Relaxed structures: Fm-3m CdF2(110) on F-43m CdSe(110)

4 cells of CdF2(110) on 3 of CdSe(110), with [1-10] along [1-1-2]; the film is strained by −1.6% and −1.6% in the plane and +2.0% along its normal. The learned potential PET-MAD placed the film on the substrate, for up to three pairs of terminations. DFT then relaxed up to 6 Å on each side of the interface, with the rest of the substrate held and the rest of the film rigid, and the same atoms of each slab alone.

The interface (73 Cd, 80 F and 33 Se atoms), relaxed in r2SCAN+rVV10:
186
Lattice="4.3211 6.1109 0 -8.6421 6.1109 0 0 0 56" pbc="T T F"
Se -2.155 1.693 7.152
Se -6.476 7.804 7.152
Se -2.155 7.804 7.152
Cd 0.005 0.479 7.884
Cd -4.316 6.59 7.884
Cd 0.005 6.59 7.884
Cd -2.156 3.071 9.376
Cd 2.165 3.071 9.376
Cd -2.156 9.182 9.376
Se -4.318 4.598 9.546
Se 0.003 4.598 9.546
Se -4.318 10.708 9.546
Se -2.156 1.574 11.614
Se -6.477 7.685 11.614
Se -2.156 7.685 11.614
Cd 0.005 0.041 11.703
Cd -4.316 6.152 11.703
Cd 0.005 6.152 11.703
Cd -2.16 3.055 13.808
Cd 2.16 3.055 13.808
Se -4.321 4.583 13.808
Se 0 4.583 13.808
Cd -2.16 9.166 13.808
Se -4.321 10.694 13.808
Cd 0 0 15.969
Se -2.161 1.528 15.969
Cd -4.321 6.111 15.969
Cd 0 6.111 15.969
Se -6.482 7.639 15.969
Se -2.161 7.639 15.969
Cd -2.16 3.055 18.129
Cd 2.16 3.055 18.129
Se -4.321 4.583 18.129
Se 0 4.583 18.129
Cd -2.16 9.166 18.129
Se -4.321 10.694 18.129
Cd 0 0 20.29
Se -2.16 1.528 20.29
Cd -4.321 6.111 20.29
Cd 0 6.111 20.29
Se -6.482 7.639 20.29
Se -2.161 7.639 20.29
Cd -2.16 3.055 22.45
Cd 2.16 3.055 22.45
Se -4.321 4.583 22.45
Se 0 4.583 22.45
Cd -2.16 9.166 22.45
Se -4.321 10.694 22.45
Se -6.472 7.539 24.541
Se -2.205 1.564 24.65
Cd -0.008 6.102 24.614
Cd 4.259 6.143 24.567
Se -2.124 7.668 24.619
Cd -4.247 6.062 24.675
Se -4.328 10.428 26.488
Cd 2.006 3.015 26.626
Se -0.118 4.51 26.73
Cd -1.936 9.315 26.704
Cd -2.284 2.943 26.941
Se -4.222 4.803 27.023
Cd -4.361 12.125 28.389
Se -1.86 7.682 28.792
Cd 0.163 5.933 28.915
Cd -4.324 6.905 28.888
Se -6.745 7.719 28.851
Se 2.249 7.514 29.04
F -4.048 11.093 30.296
F 0.724 4.55 30.639
Cd 0.716 2.22 31.183
F -3.98 7.107 31.177
Cd -1.503 8.23 31.312
F -3.589 2.802 31.383
F -5.765 4.421 31.39
Cd 2.771 5.098 31.4
F -1.57 5.817 31.402
Cd -3.626 4.979 31.593
F -5.887 9.047 31.589
F -0.981 1.042 31.871
F -0.175 3.048 33.118
F -6.994 7.231 33.103
Cd -2.514 2.002 33.224
F -0.43 7.469 33.245
Cd -4.784 8.102 33.223
F -2.641 8.814 33.151
Cd -6.87 5.031 33.256
Cd -0.479 5.202 33.289
F 1.645 5.776 33.259
F -4.669 10.552 33.307
F -2.543 4.252 33.427
F -4.702 5.837 33.422
F -1.46 1.302 35.103
Cd 0.683 2.049 35.121
F -5.821 8.883 35.12
F -3.64 2.75 35.227
F -5.848 4.279 35.181
F 0.669 4.343 35.249
Cd 2.844 5.093 35.197
F -7.936 5.878 35.236
F -1.494 5.878 35.22
F -3.66 7.421 35.211
Cd -1.498 8.142 35.201
Cd -3.658 5.071 35.275
Cd -2.567 2.034 37.128
F -0.398 2.793 37.126
F -2.575 4.333 37.127
Cd -6.888 5.089 37.128
Cd -0.406 5.089 37.128
F -4.719 5.849 37.126
F 1.763 5.849 37.126
F -6.896 7.388 37.127
F -0.415 7.388 37.127
Cd -4.727 8.144 37.128
F -2.558 8.904 37.126
F -4.736 10.444 37.127
F -1.495 1.278 39.066
Cd 0.674 2.033 39.068
F -3.638 2.793 39.065
F -5.816 4.333 39.066
F 0.666 4.333 39.066
Cd -3.647 5.089 39.068
Cd 2.835 5.089 39.068
F -7.959 5.849 39.065
F -1.478 5.849 39.065
F -3.655 7.388 39.066
Cd -1.487 8.144 39.068
F -5.799 8.904 39.065
Cd -2.567 2.034 41.007
F -0.398 2.793 41.005
F -2.575 4.333 41.006
Cd -6.888 5.089 41.007
Cd -0.406 5.089 41.007
F -4.719 5.849 41.005
F 1.763 5.849 41.005
F -6.896 7.388 41.006
F -0.415 7.388 41.006
Cd -4.727 8.144 41.007
F -2.558 8.904 41.005
F -4.736 10.444 41.006
F -1.495 1.278 42.945
Cd 0.674 2.033 42.947
F -3.638 2.793 42.944
F -5.816 4.333 42.945
F 0.666 4.333 42.945
Cd -3.647 5.089 42.947
Cd 2.835 5.089 42.947
F -7.959 5.849 42.944
F -1.478 5.849 42.944
F -3.655 7.388 42.945
Cd -1.487 8.144 42.947
F -5.799 8.904 42.944
Cd -2.565 2.034 44.85
Cd -6.886 5.09 44.85
Cd -0.405 5.09 44.85
Cd -4.726 8.145 44.85
F -0.393 2.791 44.881
F -2.577 4.335 44.882
F -4.714 5.847 44.881
F 1.768 5.847 44.881
F -6.898 7.391 44.882
F -0.416 7.391 44.882
F -2.553 8.902 44.881
F -4.738 10.446 44.882
F -1.476 1.266 46.77
F -3.649 2.802 46.772
F -5.798 4.322 46.77
F 0.684 4.322 46.77
F -7.97 5.857 46.772
F -1.488 5.857 46.772
F -3.637 7.377 46.77
F -5.809 8.913 46.772
Cd 0.678 2.034 46.899
Cd -3.643 5.089 46.899
Cd 2.839 5.089 46.899
Cd -1.482 8.145 46.899
Cd -2.559 2.035 48.6
Cd -6.881 5.091 48.6
Cd -0.399 5.091 48.6
Cd -4.72 8.146 48.6
F -0.439 2.826 48.786
F -2.52 4.298 48.79
F -4.76 5.881 48.786
F 1.722 5.881 48.786
F -6.841 7.354 48.79
F -0.359 7.354 48.79
F -2.599 8.937 48.786
F -4.68 10.409 48.79

The strained slab of Fm-3m CdF2(110) alone (40 Cd and 80 F atoms), relaxed in r2SCAN+rVV10:
120
Lattice="4.3211 6.1109 0 -8.6421 6.1109 0 0 0 30.72" pbc="T T F"
F -1.424 1.211 6.621
F -3.666 2.797 6.621
F -5.746 4.268 6.62
F 0.736 4.267 6.621
F -7.986 5.851 6.62
F -1.504 5.852 6.621
F -3.584 7.323 6.621
F -5.826 8.907 6.621
Cd 0.696 2.004 6.802
Cd -3.625 5.06 6.802
Cd 2.857 5.06 6.802
Cd -1.465 8.116 6.801
Cd -2.546 2.006 8.514
Cd -6.867 5.061 8.514
Cd -0.385 5.061 8.514
Cd -4.706 8.116 8.514
F -0.39 2.773 8.621
F -2.541 4.294 8.622
F -4.711 5.828 8.621
F 1.771 5.828 8.621
F -6.862 7.349 8.623
F -0.381 7.349 8.622
F -2.55 8.884 8.621
F -4.701 10.404 8.623
F -1.479 1.252 10.51
Cd 0.694 2.007 10.547
F -3.616 2.762 10.511
F -5.8 4.307 10.51
F 0.681 4.307 10.511
Cd -3.627 5.062 10.547
Cd 2.854 5.062 10.547
F -7.936 5.817 10.511
F -1.454 5.817 10.512
F -3.64 7.363 10.511
Cd -1.467 8.117 10.547
F -5.775 8.873 10.512
F -0.38 2.765 12.449
F -4.701 5.82 12.449
F 1.78 5.82 12.449
F -2.541 8.876 12.449
Cd -2.55 2.005 12.451
F -2.558 4.304 12.45
Cd -6.87 5.06 12.451
Cd -0.389 5.06 12.451
F -6.879 7.36 12.45
F -0.397 7.36 12.45
Cd -4.71 8.116 12.451
F -4.718 10.415 12.45
F -1.478 1.249 14.39
Cd 0.691 2.005 14.391
F -3.621 2.765 14.389
F -5.799 4.304 14.39
F 0.683 4.304 14.39
Cd -3.63 5.06 14.391
Cd 2.852 5.06 14.391
F -7.942 5.82 14.389
F -1.46 5.82 14.389
F -3.638 7.36 14.39
Cd -1.469 8.116 14.391
F -5.782 8.876 14.389
Cd -2.55 2.005 16.331
F -0.38 2.765 16.328
F -2.558 4.304 16.329
Cd -6.87 5.06 16.331
Cd -0.389 5.06 16.331
F -4.701 5.82 16.328
F 1.78 5.82 16.328
F -6.879 7.36 16.329
F -0.397 7.36 16.329
Cd -4.71 8.116 16.331
F -2.541 8.876 16.328
F -4.718 10.415 16.329
F -1.478 1.249 18.269
Cd 0.691 2.005 18.27
F -3.621 2.765 18.268
F -5.799 4.304 18.269
F 0.683 4.304 18.269
Cd -3.63 5.06 18.27
Cd 2.852 5.06 18.27
F -7.942 5.82 18.268
F -1.46 5.82 18.268
F -3.638 7.36 18.269
Cd -1.469 8.116 18.27
F -5.782 8.876 18.268
Cd -2.548 2.006 20.173
F -0.375 2.763 20.204
F -2.56 4.307 20.205
Cd -6.869 5.061 20.173
Cd -0.388 5.061 20.173
F -4.697 5.818 20.204
F 1.785 5.818 20.204
F -6.881 7.362 20.205
F -0.399 7.362 20.205
Cd -4.709 8.117 20.173
F -2.536 8.873 20.204
F -4.72 10.418 20.205
F -1.459 1.238 22.094
F -3.631 2.773 22.095
F -5.78 4.293 22.094
F 0.701 4.293 22.094
F -7.952 5.829 22.095
F -1.471 5.829 22.095
F -3.62 7.349 22.094
F -5.792 8.884 22.095
Cd 0.696 2.005 22.222
Cd -3.625 5.061 22.222
Cd 2.856 5.061 22.222
Cd -1.465 8.116 22.222
Cd -2.542 2.007 23.924
Cd -6.863 5.062 23.924
Cd -0.382 5.062 23.924
Cd -4.703 8.118 23.924
F -0.421 2.797 24.11
F -2.502 4.27 24.113
F -4.742 5.853 24.11
F 1.739 5.853 24.11
F -6.823 7.325 24.113
F -0.342 7.325 24.113
F -2.582 8.908 24.11
F -4.663 10.381 24.113
